Relaxed point defects in Sb4Se3S3 (Pmc21)

Each is one defect in a periodic cell, named by the atoms that it adds and removes. Nearby atoms may have rearranged, and its site needn't be the most stable one. Unless it was free, the lattice is the bulk crystal's, which may come from another functional.

One interstitial Bi atom (BiS18Sb24Se18, charge -3), loosely relaxed in r2SCAN+rVV10:
61
Lattice="0 11.4071 0 0 0 11.6107 11.7391 0 0" pbc="T T T"
Se 7.684 6.892 0.234
Se 11.65 6.918 0.293
Se 3.884 6.988 0.288
S 5.958 2.303 0.984
S 9.463 2.462 1.23
S 2.723 2.908 1.178
Sb 9.554 8.751 1.324
Sb 5.751 9.141 1.343
Sb 2.001 8.882 1.528
Bi 0.257 1.622 1.562
Se 3.763 10.864 2.023
Se 7.773 10.796 2.098
Se 11.56 10.429 2.311
S 5.87 5.302 3.09
S 9.763 5.284 3.141
S 2.062 5.234 3.212
Sb 7.841 3.471 3.703
Sb 4.003 3.48 3.752
Sb 11.72 3.651 3.946
S 0.131 7.723 4.147
S 3.921 7.893 4.055
S 7.855 7.94 4.078
Se 5.937 1.453 4.738
Se 9.809 1.647 4.681
Se 1.949 1.668 4.657
Sb 5.947 6.673 5.235
Sb 0.562 10.016 5.157
Sb 3.503 10.118 5.197
Sb 9.709 6.629 5.348
Sb 2.034 6.453 5.403
Sb 7.844 10.151 5.807
Se 7.824 4.484 6.15
Se 3.999 4.433 6.228
Se 0.018 4.627 6.402
S 5.92 9.119 6.905
S 9.588 8.965 7.037
S 2.062 9.065 7.017
Sb 5.859 2.259 7.185
Sb 1.997 2.384 7.178
Sb 9.773 2.378 7.18
Se 11.731 0.558 7.472
Se 3.883 0.568 7.839
Se 7.903 0.555 7.93
S 1.938 6.304 8.817
S 5.807 6.213 8.856
S 9.722 6.223 8.862
Sb 7.807 8.048 9.342
Sb 3.969 7.968 9.446
Sb 11.685 8.022 9.501
S 3.78 3.564 9.66
S 7.746 3.508 9.8
S 11.711 3.455 9.97
Sb 0.617 0.898 10.329
Se 5.841 9.946 10.497
Se 9.723 9.84 10.582
Se 1.882 9.757 10.654
Sb 1.921 4.909 10.935
Sb 3.535 1.402 11.003
Sb 5.848 4.689 10.982
Sb 9.627 4.851 10.974
Sb 7.81 1.142 11.566

One interstitial Bi atom (BiS18Sb24Se18, charge -1), loosely relaxed in r2SCAN+rVV10:
61
Lattice="0 11.4071 0 0 0 11.6107 11.7391 0 0" pbc="T T T"
Se 7.853 7.048 0.228
Se 11.659 6.987 0.331
Se 3.883 6.881 0.539
S 9.79 2.233 0.939
S 1.985 2.256 0.973
S 5.875 2.296 0.962
Sb 1.908 8.962 1.247
Sb 5.881 8.929 1.284
Sb 9.756 9.128 1.271
Se 3.92 10.826 1.679
Se 0.014 10.896 2.011
Se 7.754 10.889 2.035
S 1.905 5.162 2.912
S 5.942 5.239 2.974
S 9.753 5.231 2.998
Sb 11.622 3.537 3.546
Sb 7.849 3.446 3.596
Sb 3.938 3.482 3.597
S 0.02 7.937 3.817
S 7.865 7.999 3.888
S 3.911 7.926 4.028
Bi 3.271 10.575 4.525
Se 9.775 1.538 4.619
Se 5.835 1.59 4.671
Se 1.978 1.753 4.69
Sb 1.92 6.532 5.037
Sb 5.934 6.624 5.062
Sb 9.745 6.85 5.123
Sb 0.256 10.096 5.285
Sb 7.812 10.354 5.594
Se 7.887 4.474 6.006
Se 11.707 4.456 6.005
Se 3.946 4.572 5.986
S 9.602 9.132 6.721
S 6.139 9.071 6.924
Sb 6.003 2.612 7.044
S 1.154 8.559 6.957
Sb 9.854 2.314 7.089
Sb 1.851 2.555 7.178
Sb 3.735 9.821 7.302
Se 0.105 0.587 7.697
Se 7.823 0.642 7.777
Se 3.957 0.91 8.045
S 9.754 6.238 8.703
S 5.873 6.284 8.808
S 1.864 6.256 8.879
Sb 7.765 8.044 9.376
Sb 11.691 7.99 9.439
Sb 3.864 7.911 9.683
S 7.751 3.514 9.75
S 11.703 3.512 9.795
S 3.86 3.68 9.836
Se 1.908 9.915 10.423
Se 5.835 9.884 10.455
Se 9.74 10.133 10.479
Sb 9.728 4.831 10.77
Sb 5.899 4.848 10.917
Sb 1.837 4.856 10.996
Sb 3.921 1.302 11.259
Sb 7.829 1.028 11.443
Sb 11.735 1.058 11.408

One interstitial Bi atom (BiS18Sb24Se18, charge +1), relaxed in r2SCAN+rVV10:
61
Lattice="0 11.4071 0 0 0 11.6107 11.7391 0 0" pbc="T T T"
Se 4.02 7.014 0.237
Se 7.826 6.957 0.234
Se 0.065 6.937 0.288
S 5.944 2.227 1.019
S 2.506 2.524 1.091
S 9.225 2.645 1.192
Bi 11.677 1.538 1.343
Sb 2.095 8.833 1.404
Sb 9.772 8.778 1.363
Sb 5.928 9.082 1.402
Se 3.941 10.817 2.081
Se 7.925 10.8 2.114
Se 0.019 10.462 2.374
S 5.806 5.112 3.04
S 1.9 5.15 3.15
S 9.697 5.17 3.185
Sb 3.822 3.365 3.71
Sb 7.781 3.377 3.763
Sb 11.651 3.526 3.903
S 3.856 7.883 4.016
S 7.797 7.89 4.046
S 11.687 7.79 4.186
Se 1.849 1.462 4.71
Se 5.797 1.356 4.763
Se 9.749 1.491 4.832
Sb 5.818 6.619 5.046
Sb 2.009 6.554 5.258
Sb 9.606 6.564 5.299
Sb 11.665 10.001 5.586
Sb 3.835 10.409 5.677
Sb 7.751 10.433 5.705
Se 3.865 4.352 6.164
Se 7.697 4.394 6.196
Se 11.671 4.481 6.307
S 5.779 9.215 6.793
S 1.883 9.143 6.894
S 9.651 9.138 6.887
Sb 1.902 2.448 7.106
Sb 5.742 2.306 7.19
Sb 9.581 2.484 7.25
Se 3.796 0.525 7.875
Se 7.752 0.545 7.92
Se 11.544 0.564 7.903
S 2.06 6.338 8.8
S 5.914 6.341 8.772
S 9.816 6.331 8.803
Sb 4.048 8.041 9.427
Sb 0.08 8.062 9.521
Sb 7.958 8.113 9.478
S 3.972 3.489 9.703
S 7.828 3.528 9.699
S 0.069 3.609 9.802
Sb 0.97 1.251 10.168
Se 1.994 9.879 10.627
Se 9.882 9.902 10.63
Se 5.957 9.962 10.568
Sb 5.877 4.79 10.759
Sb 2.106 4.893 10.851
Sb 9.657 4.873 10.864
Sb 4.079 1.067 11.499
Sb 7.854 1.053 11.565

One interstitial Bi atom (BiS18Sb24Se18, charge +3), loosely relaxed in r2SCAN+rVV10:
61
Lattice="0 11.4071 0 0 0 11.6107 11.7391 0 0" pbc="T T T"
Se 3.891 7.03 0.205
Se 7.817 7.011 0.225
Se 11.673 7.213 0.276
S 1.93 2.223 1.036
S 9.853 2.242 1.025
S 5.888 2.297 0.997
Sb 1.959 9.026 1.375
Sb 5.857 9.039 1.366
Sb 9.737 9.074 1.414
Bi 0.194 4.584 1.61
Se 11.733 10.85 2.115
Se 3.915 10.862 2.133
Se 7.781 10.893 2.149
S 2.274 5.393 2.897
S 9.665 5.202 2.964
S 5.871 5.091 3.07
Sb 7.751 3.349 3.649
Sb 3.996 3.372 3.644
S 0.017 7.885 3.949
Sb 11.706 2.777 4.109
S 3.975 7.911 4.094
S 7.809 7.862 4.067
Se 5.852 1.456 4.683
Se 1.992 1.292 4.803
Se 9.689 1.306 4.798
Sb 9.811 6.592 5.068
Sb 1.951 6.686 5.091
Sb 5.885 6.539 5.198
Sb 7.786 10.24 5.707
Sb 3.921 10.267 5.697
Sb 11.695 10.342 5.709
Se 0.002 4.287 6.138
Se 3.865 4.327 6.059
Se 7.848 4.325 6.061
S 1.91 9.12 6.805
S 9.741 9.112 6.837
S 5.835 9.126 6.888
Sb 5.825 2.385 7.134
Sb 1.952 2.309 7.276
Sb 9.716 2.323 7.292
Se 3.927 0.518 7.882
Se 7.774 0.527 7.868
Se 11.713 0.493 7.914
S 1.923 6.439 8.678
S 9.779 6.405 8.706
S 5.873 6.375 8.765
Sb 0.006 8.172 9.433
Sb 7.836 8.088 9.467
Sb 3.95 8.154 9.471
S 3.898 3.535 9.682
S 7.803 3.524 9.708
S 11.722 3.503 9.657
Sb 2.007 4.842 10.55
Sb 9.703 4.836 10.632
Se 1.971 10.015 10.557
Se 9.746 10.036 10.591
Se 5.861 10.068 10.576
Sb 5.861 4.905 10.804
Sb 0.012 0.973 11.508
Sb 3.972 1.007 11.559
Sb 7.838 1.018 11.559

One interstitial Bi atom (BiS18Sb24Se18, charge -2, atomic moments summing to 0.6 μB), loosely relaxed in r2SCAN+rVV10:
61
Lattice="0 11.4071 0 0 0 11.6107 11.7391 0 0" pbc="T T T"
Se 7.717 6.936 0.222
Se 11.675 6.941 0.284
Se 3.901 7.01 0.29
S 5.852 2.246 0.928
S 9.251 2.552 1.215
S 2.588 2.744 1.199
Sb 9.594 8.788 1.315
Sb 5.782 9.138 1.355
Bi 0.017 1.65 1.462
Sb 2.015 8.91 1.49
Se 3.805 10.857 2.036
Se 7.801 10.813 2.085
Se 11.594 10.49 2.352
S 5.865 5.226 3.096
S 2.034 5.193 3.194
S 9.781 5.249 3.167
Sb 3.971 3.426 3.744
Sb 7.832 3.46 3.779
Sb 11.705 3.6 3.954
S 3.931 7.857 4.021
S 7.852 7.903 4.054
S 0.124 7.737 4.158
Se 5.927 1.44 4.725
Se 1.919 1.611 4.688
Se 9.837 1.601 4.759
Sb 5.94 6.69 5.204
Sb 0.613 9.99 5.199
Sb 3.545 10.089 5.198
Sb 2.028 6.411 5.38
Sb 9.718 6.614 5.362
Sb 7.844 10.149 5.781
Se 3.974 4.375 6.229
Se 7.821 4.461 6.216
Se 0.016 4.608 6.395
S 5.938 9.079 6.879
S 2.122 9.016 7.019
S 9.579 8.961 7.015
Sb 5.848 2.238 7.183
Sb 2.055 2.371 7.185
Sb 9.719 2.398 7.229
Se 11.702 0.501 7.659
Se 3.901 0.539 7.827
Se 7.873 0.532 7.921
S 1.972 6.307 8.848
S 5.815 6.267 8.824
S 9.727 6.271 8.847
Sb 7.836 8.102 9.32
Sb 3.941 8.019 9.451
Sb 11.702 8.051 9.503
S 3.828 3.562 9.71
S 7.749 3.535 9.766
S 11.72 3.53 9.928
Sb 0.706 1.058 10.212
Se 5.848 9.976 10.516
Se 1.894 9.806 10.636
Se 9.767 9.886 10.575
Sb 5.857 4.801 10.896
Sb 1.943 4.92 10.96
Sb 9.592 4.893 10.951
Sb 3.748 1.397 11.123
Sb 7.761 1.101 11.519

One interstitial Bi atom (BiS18Sb24Se18, atomic moments summing to 0.6 μB), loosely relaxed in r2SCAN+rVV10:
61
Lattice="0 11.4071 0 0 0 11.6107 11.7391 0 0" pbc="T T T"
Se 7.863 7.033 0.263
Se 11.672 7.012 0.296
Se 3.884 6.888 0.523
S 9.789 2.246 0.926
S 1.977 2.291 0.991
S 5.888 2.326 0.975
Sb 5.902 8.91 1.315
Sb 1.914 8.952 1.255
Sb 9.777 9.15 1.284
Se 3.947 10.83 1.752
Se 0.023 10.906 2.034
Se 7.766 10.892 2.04
S 1.89 5.173 2.945
S 5.924 5.19 2.967
S 9.745 5.177 2.966
Sb 11.653 3.495 3.543
Sb 7.807 3.369 3.598
Sb 3.914 3.466 3.599
S 11.7 7.945 3.869
S 7.86 7.972 3.867
S 3.912 7.869 4
Bi 3.162 10.445 4.454
Se 9.776 1.53 4.641
Se 5.797 1.543 4.676
Se 1.956 1.692 4.687
Sb 5.96 6.59 5.043
Sb 9.748 6.72 5.002
Sb 1.905 6.547 5.06
Sb 11.694 10.164 5.473
Sb 7.829 10.424 5.554
Se 7.856 4.433 5.991
Se 11.7 4.436 5.997
Se 3.911 4.548 5.988
S 9.676 9.222 6.706
S 1.292 8.781 6.949
S 6.317 9.021 6.904
Sb 9.806 2.36 7.105
Sb 1.836 2.543 7.148
Sb 5.954 2.589 7.054
Sb 3.939 9.814 7.23
Se 0.034 0.605 7.724
Se 7.795 0.65 7.764
Se 3.938 0.865 8.068
S 9.759 6.272 8.688
S 1.885 6.29 8.836
S 5.875 6.312 8.816
Sb 7.778 8.047 9.439
Sb 11.722 8.023 9.428
S 7.748 3.524 9.73
Sb 3.885 7.948 9.679
S 11.711 3.518 9.75
S 3.867 3.659 9.828
Se 1.927 9.938 10.449
Se 5.838 9.899 10.497
Se 9.757 10.151 10.491
Sb 9.738 4.821 10.723
Sb 1.829 4.875 10.943
Sb 5.912 4.865 10.915
Sb 3.92 1.371 11.291
Sb 0.001 1.034 11.436
Sb 7.831 1.029 11.449

One interstitial Bi atom (BiS18Sb24Se18, charge +2, atomic moments summing to 0.6 μB), relaxed in r2SCAN+rVV10:
61
Lattice="0 11.4071 0 0 0 11.6107 11.7391 0 0" pbc="T T T"
Se 11.726 7.184 0.149
Se 3.904 7.025 0.195
Se 7.839 7.016 0.214
S 1.97 2.223 1.047
S 9.858 2.249 1.043
S 5.9 2.3 1.007
Sb 1.96 9.001 1.321
Sb 9.784 9.029 1.343
Sb 5.875 9.034 1.375
Bi 0.135 4.573 1.687
Se 0.006 10.831 2.098
Se 3.927 10.848 2.111
Se 7.811 10.865 2.132
S 2.268 5.408 2.921
S 9.632 5.216 2.989
S 5.875 5.092 3.084
Sb 7.737 3.332 3.679
Sb 3.967 3.41 3.654
S 0.014 7.886 3.974
Sb 11.679 2.697 4.08
S 3.982 7.918 4.099
S 7.811 7.869 4.082
Se 5.832 1.474 4.698
Se 2.017 1.262 4.834
Se 9.621 1.22 4.864
Sb 9.816 6.593 5.101
Sb 1.955 6.682 5.112
Sb 5.889 6.558 5.21
Sb 3.954 10.268 5.688
Sb 7.735 10.263 5.701
Sb 11.694 10.348 5.689
Se 11.733 4.246 6.111
Se 3.861 4.342 6.078
Se 7.847 4.326 6.079
S 1.927 9.146 6.787
S 9.717 9.146 6.817
S 5.809 9.079 6.928
Sb 5.815 2.393 7.16
Sb 1.952 2.306 7.282
Sb 9.689 2.292 7.311
Se 3.941 0.515 7.889
Se 7.726 0.513 7.909
Se 11.712 0.494 7.91
S 1.921 6.453 8.646
S 9.804 6.422 8.678
S 5.876 6.371 8.77
Sb 0.004 8.221 9.329
Sb 7.828 8.099 9.455
Sb 3.959 8.154 9.455
S 7.818 3.54 9.715
S 11.725 3.509 9.68
S 3.892 3.56 9.695
Se 1.987 10.047 10.532
Sb 1.979 4.905 10.575
Sb 9.728 4.883 10.637
Se 5.881 10.035 10.576
Se 9.755 10.057 10.553
Sb 5.856 4.879 10.805
Sb 0.027 0.999 11.524
Sb 3.957 1.019 11.552
Sb 7.843 1.028 11.562
